Relaxed structures from a DFT study of NH3 adsorbed on hydroxylated α-Al2O3(0001), with 5.1 terminal OH and 5.1 bridging OH per nm²

They can include metastable forms and reference structures, such as a clean host or a free molecule. Learned potentials proposed many of the starting structures, and made any amorphous part.

A slab (Al56H31NO98), relaxed in r2SCAN+rVV10 with the first 56 atoms held:
186
Lattice="12.5758 0 0 -6.2879 10.891 0 0 0 29" pbc="T T F"
H 12.078 0.426 5.001
H 7.579 1.984 5.002
H 3.086 3.545 5.004
H -1.402 5.098 5.001
H 6.686 6.653 5.001
H 2.189 8.203 5
H -2.3 9.76 5
O 7.993 1.371 5.608
O 3.509 2.935 5.607
O -0.982 4.489 5.608
O 7.103 6.043 5.608
O 2.608 7.595 5.608
O -1.886 9.149 5.608
O 6.199 10.703 5.608
H 1.772 1.181 7.071
H 9.855 2.739 7.071
H 5.361 4.297 7.069
H 0.868 5.855 7.068
H -3.622 7.409 7.069
H 4.464 8.963 7.069
H -0.028 10.52 7.068
Al 7.934 1.521 7.303
Al 3.443 3.078 7.303
Al -1.048 4.633 7.303
Al 7.036 6.189 7.303
Al 2.545 7.744 7.303
Al -1.947 9.3 7.302
Al 6.138 10.855 7.303
O 1.209 1.086 7.858
O 9.293 2.642 7.858
O 4.803 4.198 7.859
O 0.311 5.755 7.858
O -4.18 7.31 7.858
O 3.904 8.866 7.857
O -0.588 10.422 7.856
O 10.981 0.625 8.012
O 3.784 1.529 8.037
O 6.489 2.181 8.012
O -0.707 3.085 8.038
O 1.997 3.737 8.011
O 7.378 4.64 8.038
O -2.493 5.293 8.012
O 2.887 6.196 8.038
O 5.591 6.848 8.012
O -1.605 7.752 8.038
O 1.1 8.405 8.012
O 6.479 9.307 8.038
O -3.392 9.96 8.012
O 1.988 10.864 8.038
Al 5.336 1.127 8.858
Al 0.845 2.683 8.858
Al 8.929 4.239 8.858
Al 4.438 5.795 8.858
Al -0.054 7.351 8.858
Al -4.545 8.906 8.858
Al 3.539 10.462 8.858
Al 2.733 0.523 9.201
Al 10.815 2.079 9.2
Al 6.321 3.634 9.2
Al 1.834 5.188 9.206
Al -2.654 6.742 9.205
Al 5.425 8.299 9.2
Al 0.936 9.854 9.204
O 4.304 0.077 10.098
O 6.746 0.546 10.13
O 9.603 0.965 10.14
O -0.19 1.637 10.092
O 2.255 2.104 10.124
O 5.114 2.514 10.135
O 7.895 3.194 10.097
O 10.337 3.663 10.129
O 0.624 4.078 10.139
O 3.403 4.749 10.097
O 5.847 5.22 10.122
O 8.709 5.634 10.141
O -1.082 6.301 10.109
O 1.354 6.772 10.136
O 4.217 7.192 10.14
O 7 7.859 10.098
O -3.133 8.325 10.131
O -0.272 8.742 10.143
O 2.506 9.414 10.105
O 4.947 9.883 10.124
O -4.764 10.297 10.136
Al 12.56 0.008 10.936
Al 8.064 1.565 10.949
Al -1.808 9.336 10.949
Al 3.577 3.117 10.963
Al -0.907 4.67 10.966
Al 7.166 6.227 10.951
Al 2.68 7.777 10.966
Al 5.398 1.036 11.457
Al 0.918 2.596 11.461
Al 9 4.151 11.456
Al 4.494 5.699 11.463
Al 0.028 7.233 11.483
Al -4.478 8.81 11.457
Al 3.602 10.366 11.456
O 8.357 0.073 12.289
O 11.214 0.492 12.273
O 1.087 0.955 12.296
O 3.869 1.631 12.281
O 6.728 2.04 12.288
O 9.166 2.516 12.313
O -0.632 3.194 12.26
O 2.225 3.587 12.291
O 4.694 4.054 12.272
O 7.463 4.745 12.269
O -2.255 5.159 12.294
O 2.966 6.313 12.279
O 5.829 6.716 12.287
O 8.271 7.186 12.328
O -1.519 7.847 12.288
O 1.337 8.276 12.309
O 3.776 8.748 12.328
O 6.558 9.407 12.267
O -3.153 9.819 12.288
O -0.711 10.295 12.322
O 0.209 5.613 12.365
Al 2.658 0.529 13.2
Al 10.747 2.087 13.183
Al 6.238 3.635 13.19
Al -2.734 6.735 13.218
Al 5.345 8.296 13.206
Al 0.854 9.858 13.214
Al 1.813 5.145 13.338
Al -1.746 9.242 13.546
Al -6.242 10.823 13.519
Al 8.135 1.473 13.551
Al 3.629 3.069 13.573
Al -0.833 4.571 13.566
Al 7.23 6.134 13.554
Al 2.75 7.686 13.566
O 6.987 0.421 14.428
O 9.696 1.075 14.379
O 2.506 1.94 14.417
O 5.199 2.625 14.378
O -2.017 3.529 14.404
O 6.081 5.076 14.39
O 8.783 5.738 14.391
O 1.593 6.658 14.444
O 4.307 7.29 14.392
O -2.901 8.197 14.421
O -0.194 8.855 14.393
O 5.203 9.756 14.393
O -4.703 10.414 14.362
O -0.314 1.555 14.492
O 7.766 3.064 14.55
O 0.654 4.121 14.454
O 3.257 4.622 14.461
O -2.112 10.825 14.545
O -1.218 6.178 14.575
O 6.879 7.723 14.591
O 2.41 9.296 14.62
Al 5.514 1.071 15.092
Al 9.112 4.183 15.104
Al 4.56 5.667 15.05
Al 0.138 7.303 15.123
Al -4.357 8.869 15.085
Al 3.773 10.426 15.107
H 11.59 1.477 15.186
Al 1.128 2.611 15.238
H 7.153 3.005 15.3
H 6.249 7.608 15.321
H -2.648 10.703 15.345
H -1.788 6.083 15.354
H 1.793 9.202 15.363
H 2.589 4.271 15.826
O 2.128 3.68 16.526
H 1.252 0.477 16.648
O 5.318 1.188 16.796
O 9.035 4.307 16.811
O 4.597 5.729 16.777
O 0.073 7.447 16.829
O -4.366 9.252 16.768
O 3.982 10.725 16.799
N 0.778 1.368 16.853
H -0.187 1.088 17.05
H 2.872 3.28 16.995
H 5.294 5.268 17.244
H 5.697 0.548 17.397
H 9.316 3.604 17.395
H 0.569 6.848 17.387
H -3.976 8.686 17.434
H 4.253 10.008 17.375
H 1.16 1.698 17.733

A slab (Al56H31NO98), relaxed in r2SCAN+rVV10 with the first 56 atoms held:
186
Lattice="12.5758 0 0 -6.2879 10.891 0 0 0 29" pbc="T T F"
H 12.078 0.426 5.001
H 7.579 1.984 5.002
H 3.086 3.545 5.004
H -1.402 5.098 5.001
H 6.686 6.653 5.001
H 2.189 8.203 5
H -2.3 9.76 5
O 7.993 1.371 5.608
O 3.509 2.935 5.607
O -0.982 4.489 5.608
O 7.103 6.043 5.608
O 2.608 7.595 5.608
O -1.886 9.149 5.608
O 6.199 10.703 5.608
H 1.772 1.181 7.071
H 9.855 2.739 7.071
H 5.361 4.297 7.069
H 0.868 5.855 7.068
H -3.622 7.409 7.069
H 4.464 8.963 7.069
H -0.028 10.52 7.068
Al 7.934 1.521 7.303
Al 3.443 3.078 7.303
Al -1.048 4.633 7.303
Al 7.036 6.189 7.303
Al 2.545 7.744 7.303
Al -1.947 9.3 7.302
Al 6.138 10.855 7.303
O 1.209 1.086 7.858
O 9.293 2.642 7.858
O 4.803 4.198 7.859
O 0.311 5.755 7.858
O -4.18 7.31 7.858
O 3.904 8.866 7.857
O -0.588 10.422 7.856
O 10.981 0.625 8.012
O 3.784 1.529 8.037
O 6.489 2.181 8.012
O -0.707 3.085 8.038
O 1.997 3.737 8.011
O 7.378 4.64 8.038
O -2.493 5.293 8.012
O 2.887 6.196 8.038
O 5.591 6.848 8.012
O -1.605 7.752 8.038
O 1.1 8.405 8.012
O 6.479 9.307 8.038
O -3.392 9.96 8.012
O 1.988 10.864 8.038
Al 5.336 1.127 8.858
Al 0.845 2.683 8.858
Al 8.929 4.239 8.858
Al 4.438 5.795 8.858
Al -0.054 7.351 8.858
Al -4.545 8.906 8.858
Al 3.539 10.462 8.858
Al 2.732 0.518 9.205
Al 10.817 2.079 9.201
Al 6.324 3.635 9.199
Al 1.83 5.19 9.2
Al -2.657 6.744 9.207
Al 5.43 8.298 9.205
Al 0.934 9.854 9.2
O 4.303 0.079 10.104
O 6.743 0.548 10.124
O 9.609 0.962 10.136
O -0.187 1.633 10.099
O 2.255 2.102 10.13
O 5.111 2.52 10.14
O 7.895 3.193 10.092
O 10.339 3.66 10.124
O 0.623 4.07 10.134
O 3.403 4.75 10.096
O 5.846 5.219 10.129
O 8.708 5.634 10.139
O -1.088 6.305 10.097
O 1.356 6.776 10.121
O 4.218 7.19 10.141
O 7.002 7.856 10.109
O -3.137 8.328 10.136
O -0.274 8.748 10.14
O 2.509 9.415 10.097
O 4.951 9.88 10.13
O -4.763 10.298 10.143
Al 12.564 0.001 10.949
Al 8.069 1.563 10.936
Al 3.573 3.121 10.949
Al -0.914 4.673 10.963
Al 7.177 6.225 10.966
Al 2.675 7.783 10.951
Al -1.811 9.332 10.966
Al 5.399 1.031 11.456
Al 0.907 2.591 11.457
Al 9.002 4.152 11.461
Al 4.509 5.706 11.456
Al 0.003 7.254 11.463
Al -4.463 8.789 11.483
Al 3.607 10.366 11.457
O 8.355 0.072 12.267
O 11.22 0.484 12.288
O 1.086 0.959 12.322
O 3.866 1.629 12.289
O 6.722 2.048 12.273
O 9.171 2.511 12.297
O -0.622 3.187 12.281
O 2.237 3.596 12.288
O 4.675 4.071 12.313
O 7.453 4.749 12.26
O -2.266 5.142 12.291
O 0.203 5.61 12.272
O 2.972 6.301 12.269
O 5.83 6.715 12.294
O -1.525 7.869 12.279
O 1.338 8.271 12.287
O 3.78 8.741 12.328
O 6.566 9.402 12.288
O -3.154 9.832 12.309
O -0.715 10.303 12.328
O 8.293 7.169 12.365
Al 2.651 0.523 13.214
Al 10.743 2.084 13.2
Al 6.256 3.643 13.183
Al 1.747 5.19 13.19
Al 5.351 8.29 13.218
Al 0.854 9.852 13.206
Al -2.678 6.701 13.338
Al 8.131 1.488 13.519
Al 6.339 10.797 13.546
Al 3.644 3.028 13.551
Al -0.862 4.625 13.572
Al 7.252 6.126 13.566
Al 2.739 7.69 13.553
Al -1.741 9.241 13.566
O 7 0.421 14.393
O 9.67 1.078 14.362
O 2.497 1.977 14.428
O 5.205 2.631 14.379
O -1.984 3.495 14.417
O 0.708 4.18 14.379
O 6.068 5.085 14.404
O 1.589 6.632 14.39
O 4.292 7.293 14.391
O -2.898 8.213 14.444
O -0.184 8.845 14.392
O 5.184 9.752 14.421
O -4.685 10.41 14.393
O -0.315 1.489 14.545
O 7.771 3.111 14.492
O 3.275 4.619 14.55
O 8.739 5.676 14.454
O -1.235 6.177 14.462
O 6.867 7.734 14.575
O 2.388 9.279 14.591
O -2.081 10.852 14.62
Al 5.57 1.091 15.107
Al 1.023 2.627 15.092
Al 4.621 5.738 15.104
Al 0.069 7.223 15.05
Al -4.353 8.858 15.123
Al 3.728 10.424 15.084
H 7.1 3.032 15.187
Al 9.214 4.167 15.238
H 11.726 1.367 15.345
H 2.662 4.56 15.3
H 1.758 9.162 15.321
H 6.296 7.638 15.354
H -2.698 10.758 15.363
H -1.903 5.826 15.826
O -2.365 5.237 16.526
H 9.344 2.027 16.636
O 5.78 1.389 16.799
O 0.827 2.743 16.796
N 8.871 2.917 16.848
O 4.544 5.862 16.811
O 0.106 7.285 16.777
O -4.418 9.002 16.829
O 3.722 10.808 16.768
H 7.907 2.635 17.049
H -1.622 4.837 16.997
H 0.803 6.824 17.244
H 6.051 0.673 17.375
H 1.208 2.103 17.396
H 4.826 5.16 17.395
H -3.921 8.404 17.387
H 4.114 10.241 17.433
H 9.257 3.243 17.729

A slab (Al56H31NO98), relaxed in r2SCAN+rVV10 with the first 56 atoms held:
186
Lattice="12.5758 0 0 -6.2879 10.891 0 0 0 29" pbc="T T F"
H 12.078 0.426 5.001
H 7.579 1.984 5.002
H 3.086 3.545 5.004
H -1.402 5.098 5.001
H 6.686 6.653 5.001
H 2.189 8.203 5
H -2.3 9.76 5
O 7.993 1.371 5.608
O 3.509 2.935 5.607
O -0.982 4.489 5.608
O 7.103 6.043 5.608
O 2.608 7.595 5.608
O -1.886 9.149 5.608
O 6.199 10.703 5.608
H 1.772 1.181 7.071
H 9.855 2.739 7.071
H 5.361 4.297 7.069
H 0.868 5.855 7.068
H -3.622 7.409 7.069
H 4.464 8.963 7.069
H -0.028 10.52 7.068
Al 7.934 1.521 7.303
Al 3.443 3.078 7.303
Al -1.048 4.633 7.303
Al 7.036 6.189 7.303
Al 2.545 7.744 7.303
Al -1.947 9.3 7.302
Al 6.138 10.855 7.303
O 1.209 1.086 7.858
O 9.293 2.642 7.858
O 4.803 4.198 7.859
O 0.311 5.755 7.858
O -4.18 7.31 7.858
O 3.904 8.866 7.857
O -0.588 10.422 7.856
O 10.981 0.625 8.012
O 3.784 1.529 8.037
O 6.489 2.181 8.012
O -0.707 3.085 8.038
O 1.997 3.737 8.011
O 7.378 4.64 8.038
O -2.493 5.293 8.012
O 2.887 6.196 8.038
O 5.591 6.848 8.012
O -1.605 7.752 8.038
O 1.1 8.405 8.012
O 6.479 9.307 8.038
O -3.392 9.96 8.012
O 1.988 10.864 8.038
Al 5.336 1.127 8.858
Al 0.845 2.683 8.858
Al 8.929 4.239 8.858
Al 4.438 5.795 8.858
Al -0.054 7.351 8.858
Al -4.545 8.906 8.858
Al 3.539 10.462 8.858
Al 2.732 0.52 9.205
Al 10.817 2.078 9.202
Al 6.325 3.633 9.2
Al 1.83 5.189 9.201
Al -2.657 6.745 9.205
Al 5.429 8.298 9.204
Al 0.935 9.855 9.2
O 4.302 0.081 10.104
O 6.743 0.548 10.123
O 9.609 0.96 10.135
O -0.187 1.634 10.101
O 2.254 2.104 10.134
O 5.111 2.521 10.143
O 7.897 3.191 10.092
O 10.341 3.66 10.126
O 0.623 4.069 10.139
O 3.404 4.748 10.099
O 5.848 5.217 10.13
O 8.71 5.633 10.135
O -1.089 6.306 10.096
O 1.356 6.774 10.121
O 4.218 7.188 10.141
O 7.002 7.857 10.105
O -3.137 8.331 10.132
O -0.274 8.747 10.139
O 2.509 9.413 10.096
O 4.951 9.879 10.13
O -4.764 10.3 10.143
Al 8.071 1.56 10.94
Al 12.563 0.001 10.951
Al 3.573 3.119 10.956
Al -0.915 4.676 10.964
Al 7.181 6.227 10.955
Al 2.674 7.782 10.95
Al -1.811 9.335 10.963
Al 5.4 1.032 11.457
Al 0.903 2.593 11.463
Al 9.007 4.144 11.461
Al 4.509 5.704 11.456
Al 0.001 7.255 11.46
Al -4.463 8.795 11.478
Al 3.61 10.362 11.459
O 8.357 0.064 12.266
O 11.222 0.483 12.287
O 1.085 0.964 12.329
O 3.865 1.633 12.293
O 6.727 2.044 12.273
O 9.174 2.498 12.293
O -0.629 3.186 12.292
O 2.237 3.6 12.3
O 4.677 4.072 12.321
O 7.465 4.744 12.262
O -2.269 5.146 12.293
O 0.194 5.611 12.27
O 2.97 6.294 12.273
O 5.831 6.713 12.292
O 8.295 7.175 12.349
O -1.527 7.87 12.277
O 1.337 8.265 12.284
O 3.781 8.733 12.326
O 6.568 9.404 12.286
O -3.156 9.837 12.305
O -0.714 10.303 12.322
Al 2.65 0.525 13.219
Al 10.733 2.08 13.211
Al 6.265 3.63 13.182
Al 1.73 5.194 13.186
Al 5.351 8.292 13.221
Al 0.856 9.847 13.21
Al -2.67 6.717 13.337
Al 8.149 1.466 13.528
Al 7.256 6.138 13.539
Al 6.333 10.8 13.548
Al 3.649 3.031 13.563
Al -0.884 4.617 13.575
Al 2.735 7.683 13.551
Al -1.743 9.253 13.558
O 6.998 0.413 14.389
O 9.686 1.045 14.37
O 2.493 1.984 14.44
O 5.215 2.627 14.378
O 10.53 3.503 14.42
O 0.697 4.183 14.377
O 6.1 5.07 14.384
O 8.744 5.741 14.447
O 1.584 6.626 14.392
O 4.286 7.282 14.395
O -2.896 8.23 14.44
O -0.192 8.847 14.38
O 5.187 9.744 14.415
O -4.69 10.414 14.399
O 7.815 3.058 14.512
O -1.229 6.167 14.476
O -0.325 1.499 14.552
O 3.3 4.618 14.601
O 6.859 7.732 14.559
O 2.379 9.268 14.576
O -2.09 10.862 14.602
Al 0.064 7.236 15.048
Al 5.571 1.084 15.108
Al 1.015 2.632 15.092
Al 4.667 5.732 15.09
Al -4.361 8.853 15.114
Al 3.73 10.395 15.107
H 7.162 2.923 15.212
Al 9.143 4.242 15.233
H 11.681 1.398 15.331
H 2.658 4.55 15.323
H 1.783 9.136 15.333
H 6.321 7.605 15.358
H -2.695 10.764 15.354
H -1.741 5.651 15.866
O -2.171 5.017 16.548
H 7.04 4.727 16.663
O 5.743 1.351 16.801
O 0.787 2.833 16.787
H -1.446 4.418 16.785
O 5.019 5.766 16.776
O 0.132 7.415 16.764
O -4.47 8.921 16.825
O 3.716 10.576 16.812
N 7.897 4.2 16.877
H 7.569 3.3 17.231
H 6.127 0.661 17.345
H 0.541 6.758 17.324
H 1.098 2.203 17.437
H 4.519 6.24 17.438
H -3.858 8.428 17.369
H 4.244 10.02 17.384
H 8.342 4.68 17.653

A slab (Al56H31NO98), relaxed in r2SCAN+rVV10 with the first 56 atoms held:
186
Lattice="12.5758 0 0 -6.2879 10.891 0 0 0 29" pbc="T T F"
H 12.078 0.426 5.001
H 7.579 1.984 5.002
H 3.086 3.545 5.004
H -1.402 5.098 5.001
H 6.686 6.653 5.001
H 2.189 8.203 5
H -2.3 9.76 5
O 7.993 1.371 5.608
O 3.509 2.935 5.607
O -0.982 4.489 5.608
O 7.103 6.043 5.608
O 2.608 7.595 5.608
O -1.886 9.149 5.608
O 6.199 10.703 5.608
H 1.772 1.181 7.071
H 9.855 2.739 7.071
H 5.361 4.297 7.069
H 0.868 5.855 7.068
H -3.622 7.409 7.069
H 4.464 8.963 7.069
H -0.028 10.52 7.068
Al 7.934 1.521 7.303
Al 3.443 3.078 7.303
Al -1.048 4.633 7.303
Al 7.036 6.189 7.303
Al 2.545 7.744 7.303
Al -1.947 9.3 7.302
Al 6.138 10.855 7.303
O 1.209 1.086 7.858
O 9.293 2.642 7.858
O 4.803 4.198 7.859
O 0.311 5.755 7.858
O -4.18 7.31 7.858
O 3.904 8.866 7.857
O -0.588 10.422 7.856
O 10.981 0.625 8.012
O 3.784 1.529 8.037
O 6.489 2.181 8.012
O -0.707 3.085 8.038
O 1.997 3.737 8.011
O 7.378 4.64 8.038
O -2.493 5.293 8.012
O 2.887 6.196 8.038
O 5.591 6.848 8.012
O -1.605 7.752 8.038
O 1.1 8.405 8.012
O 6.479 9.307 8.038
O -3.392 9.96 8.012
O 1.988 10.864 8.038
Al 5.336 1.127 8.858
Al 0.845 2.683 8.858
Al 8.929 4.239 8.858
Al 4.438 5.795 8.858
Al -0.054 7.351 8.858
Al -4.545 8.906 8.858
Al 3.539 10.462 8.858
Al 2.732 0.523 9.201
Al 10.817 2.078 9.202
Al 6.322 3.633 9.201
Al 1.835 5.188 9.205
Al -2.656 6.743 9.204
Al 5.425 8.299 9.202
Al 0.936 9.855 9.203
O 4.303 0.078 10.096
O 6.746 0.546 10.128
O 9.607 0.965 10.141
O -0.189 1.636 10.1
O 2.253 2.101 10.124
O 5.115 2.514 10.133
O 7.898 3.192 10.097
O 10.341 3.662 10.131
O 0.621 4.077 10.137
O 3.403 4.749 10.097
O 5.848 5.221 10.119
O 8.71 5.634 10.14
O -1.084 6.303 10.106
O 1.353 6.773 10.131
O 4.217 7.191 10.139
O 6.999 7.86 10.099
O -3.134 8.327 10.131
O -0.273 8.743 10.142
O 2.507 9.414 10.103
O 4.949 9.885 10.13
O -4.766 10.298 10.142
Al 7.165 6.227 10.949
Al -1.809 9.34 10.947
Al 12.56 0.006 10.955
Al 8.067 1.561 10.95
Al 3.577 3.114 10.967
Al -0.906 4.672 10.959
Al 2.679 7.779 10.96
Al 5.399 1.04 11.458
Al 0.917 2.59 11.458
Al 9.001 4.146 11.457
Al 4.495 5.697 11.46
Al 0.023 7.239 11.474
Al -4.481 8.813 11.459
Al 3.609 10.367 11.461
O 8.361 0.077 12.278
O 11.219 0.49 12.294
O 1.084 0.954 12.318
O 3.87 1.634 12.279
O 6.734 2.043 12.285
O 9.174 2.516 12.32
O -0.621 3.185 12.281
O 2.221 3.586 12.279
O 4.699 4.054 12.266
O 7.464 4.743 12.269
O -2.252 5.16 12.289
O 2.959 6.318 12.272
O 5.824 6.71 12.287
O 8.268 7.184 12.32
O -1.52 7.852 12.287
O 1.329 8.272 12.305
O 3.779 8.744 12.328
O 6.559 9.406 12.283
O -3.154 9.825 12.289
O -0.713 10.298 12.318
O 0.209 5.622 12.354
Al 2.663 0.534 13.207
Al 10.745 2.078 13.214
Al 6.24 3.631 13.189
Al -2.741 6.742 13.21
Al 5.344 8.289 13.224
Al 0.858 9.864 13.209
Al 1.829 5.146 13.312
Al -0.839 4.582 13.549
Al 7.226 6.13 13.548
Al -1.763 9.261 13.541
Al 8.14 1.475 13.55
Al 3.634 3.082 13.585
Al 2.743 7.688 13.556
Al -6.231 10.803 13.553
O 6.99 0.422 14.409
O 9.693 1.07 14.388
O 2.505 1.954 14.407
O 5.205 2.624 14.374
O -2.004 3.533 14.404
O 0.666 4.186 14.443
O 3.244 4.624 14.434
O 6.083 5.072 14.398
O 8.782 5.737 14.381
O 4.288 7.278 14.398
O -2.9 8.199 14.416
O -0.214 8.879 14.395
O 5.195 9.752 14.419
O -4.681 10.398 14.387
O 1.58 6.67 14.465
O -0.295 1.517 14.563
O 7.777 3.063 14.563
O -1.231 6.179 14.566
O 6.859 7.72 14.557
O 2.379 9.297 14.55
O -2.111 10.849 14.557
Al 4.543 5.639 15.023
Al 5.535 1.078 15.1
Al 1.084 2.638 15.107
Al 9.124 4.187 15.105
Al 0.1 7.324 15.081
Al -4.364 8.842 15.109
Al 3.741 10.408 15.107
H 11.704 1.433 15.339
H 7.168 2.991 15.315
H -1.805 6.063 15.34
H 6.267 7.596 15.316
H 1.825 9.2 15.34
H -2.693 10.762 15.329
H 1.854 5.33 16.07
O 5.481 1.175 16.809
O 1.002 2.67 16.844
O 9.093 4.363 16.808
O 4.589 5.737 16.776
O 0.112 7.316 16.818
O -4.427 8.97 16.815
O 3.639 10.498 16.814
N 1.929 5.256 17.094
H 5.266 5.225 17.224
H 1.328 1.916 17.338
H 1.613 4.296 17.325
H 2.941 5.417 17.293
H -0.439 7.924 17.31
H 6.078 0.678 17.366
H 9.487 3.713 17.389
H -4.142 8.264 17.395
H 4.135 9.905 17.376
H 1.311 5.986 17.467

A slab (Al56H28O98), relaxed in r2SCAN+rVV10 with the first 56 atoms held:
182
Lattice="12.5758 0 0 -6.2879 10.891 0 0 0 29" pbc="T T F"
H 12.078 0.426 5.001
H 7.579 1.984 5.002
H 3.086 3.545 5.004
H -1.402 5.098 5.001
H 6.686 6.653 5.001
H 2.189 8.203 5
H -2.3 9.76 5
O 7.993 1.371 5.608
O 3.509 2.935 5.607
O -0.982 4.489 5.608
O 7.103 6.043 5.608
O 2.608 7.595 5.608
O -1.886 9.149 5.608
O 6.199 10.703 5.608
H 1.772 1.181 7.071
H 9.855 2.739 7.071
H 5.361 4.297 7.069
H 0.868 5.855 7.068
H -3.622 7.409 7.069
H 4.464 8.963 7.069
H -0.028 10.52 7.068
Al 7.934 1.521 7.303
Al 3.443 3.078 7.303
Al -1.048 4.633 7.303
Al 7.036 6.189 7.303
Al 2.545 7.744 7.303
Al -1.947 9.3 7.302
Al 6.138 10.855 7.303
O 1.209 1.086 7.858
O 9.293 2.642 7.858
O 4.803 4.198 7.859
O 0.311 5.755 7.858
O -4.18 7.31 7.858
O 3.904 8.866 7.857
O -0.588 10.422 7.856
O 10.981 0.625 8.012
O 3.784 1.529 8.037
O 6.489 2.181 8.012
O -0.707 3.085 8.038
O 1.997 3.737 8.011
O 7.378 4.64 8.038
O -2.493 5.293 8.012
O 2.887 6.196 8.038
O 5.591 6.848 8.012
O -1.605 7.752 8.038
O 1.1 8.405 8.012
O 6.479 9.307 8.038
O -3.392 9.96 8.012
O 1.988 10.864 8.038
Al 5.336 1.127 8.858
Al 0.845 2.683 8.858
Al 8.929 4.239 8.858
Al 4.438 5.795 8.858
Al -0.054 7.351 8.858
Al -4.545 8.906 8.858
Al 3.539 10.462 8.858
Al 2.732 0.519 9.199
Al 10.818 2.077 9.205
Al 6.321 3.635 9.198
Al 1.832 5.19 9.201
Al -2.657 6.744 9.202
Al 5.425 8.302 9.206
Al 0.938 9.853 9.206
O 4.308 0.071 10.091
O 6.751 0.545 10.13
O -0.191 1.632 10.109
O 2.248 2.094 10.112
O 5.117 2.513 10.123
O 7.894 3.196 10.098
O 10.338 3.663 10.132
O 0.616 4.075 10.13
O 3.403 4.75 10.088
O 5.85 5.226 10.12
O 8.704 5.633 10.145
O -1.087 6.304 10.1
O 1.354 6.774 10.129
O 4.219 7.197 10.137
O 6.995 7.864 10.104
O -3.138 8.322 10.126
O -0.271 8.742 10.14
O 2.513 9.417 10.109
O 4.952 9.892 10.146
O -4.765 10.298 10.146
O 9.61 0.966 10.152
Al 3.574 3.111 10.935
Al -1.81 9.332 10.945
Al 12.569 0.001 10.98
Al 8.064 1.565 10.953
Al -0.907 4.679 10.953
Al 7.161 6.235 10.96
Al 2.681 7.778 10.965
Al 5.408 1.028 11.453
Al 0.91 2.584 11.451
Al 8.987 4.161 11.45
Al 4.499 5.698 11.458
Al 0.029 7.246 11.474
Al -4.484 8.809 11.464
Al 3.614 10.369 11.475
O 3.873 1.621 12.248
O 2.213 3.575 12.247
O 4.711 4.044 12.239
O 8.366 0.08 12.299
O 11.228 0.513 12.332
O 1.086 0.959 12.337
O 6.732 2.037 12.288
O 9.15 2.529 12.311
O -0.626 3.183 12.283
O 7.45 4.746 12.285
O -2.261 5.157 12.291
O 0.202 5.618 12.334
O 2.972 6.329 12.261
O 5.818 6.713 12.298
O 8.261 7.179 12.324
O -1.52 7.844 12.277
O 1.343 8.281 12.295
O 6.562 9.421 12.298
O -3.147 9.811 12.274
O -0.702 10.291 12.32
O 3.795 8.752 12.353
Al 2.682 0.502 13.185
Al 10.704 2.108 13.163
Al 6.236 3.634 13.195
Al -2.747 6.738 13.217
Al 5.358 8.299 13.245
Al 0.864 9.853 13.227
Al 1.821 5.166 13.288
Al 3.653 3.059 13.511
Al -0.85 4.595 13.544
Al -1.738 9.232 13.542
Al 8.128 1.475 13.563
Al 7.202 6.125 13.57
Al 2.761 7.695 13.57
Al -6.209 10.837 13.612
O 3.21 4.574 14.333
O 6.987 0.428 14.445
O 9.715 1.099 14.384
O 2.556 1.92 14.373
O 5.204 2.621 14.353
O -1.998 3.521 14.398
O 0.647 4.216 14.433
O 6.036 5.088 14.436
O 8.77 5.73 14.39
O 1.595 6.67 14.421
O 4.299 7.263 14.446
O -2.895 8.188 14.407
O -0.193 8.85 14.391
O 5.207 9.771 14.445
O -4.652 10.381 14.384
O -2.102 10.82 14.52
O 7.767 3.075 14.557
O -1.23 6.184 14.557
O 6.861 7.731 14.551
O 2.397 9.311 14.574
O -0.116 1.543 14.814
Al 4.437 5.581 15.038
Al 5.502 1.076 15.09
Al 1.247 2.757 15.072
Al 9.129 4.182 15.109
Al 0.141 7.296 15.113
Al -4.345 8.831 15.116
Al 3.755 10.441 15.125
H 7.158 3.021 15.311
H -1.785 6.094 15.348
H 6.26 7.612 15.303
H -2.675 10.732 15.297
H -0.887 1.613 15.396
H 1.836 9.205 15.359
H 2.7 4.053 16.65
O 2.1 3.226 16.702
O 3.981 5.221 16.704
O 5.204 1.215 16.777
O 9.089 4.318 16.811
O 0.033 7.4 16.818
O -4.428 8.922 16.822
O 3.663 10.597 16.826
H 2.725 2.535 16.978
H 5.546 0.595 17.421
H 9.401 3.635 17.403
H 0.531 6.823 17.395
H -3.942 8.318 17.382
H 4.118 10.007 17.425
H 4.521 5.338 17.484
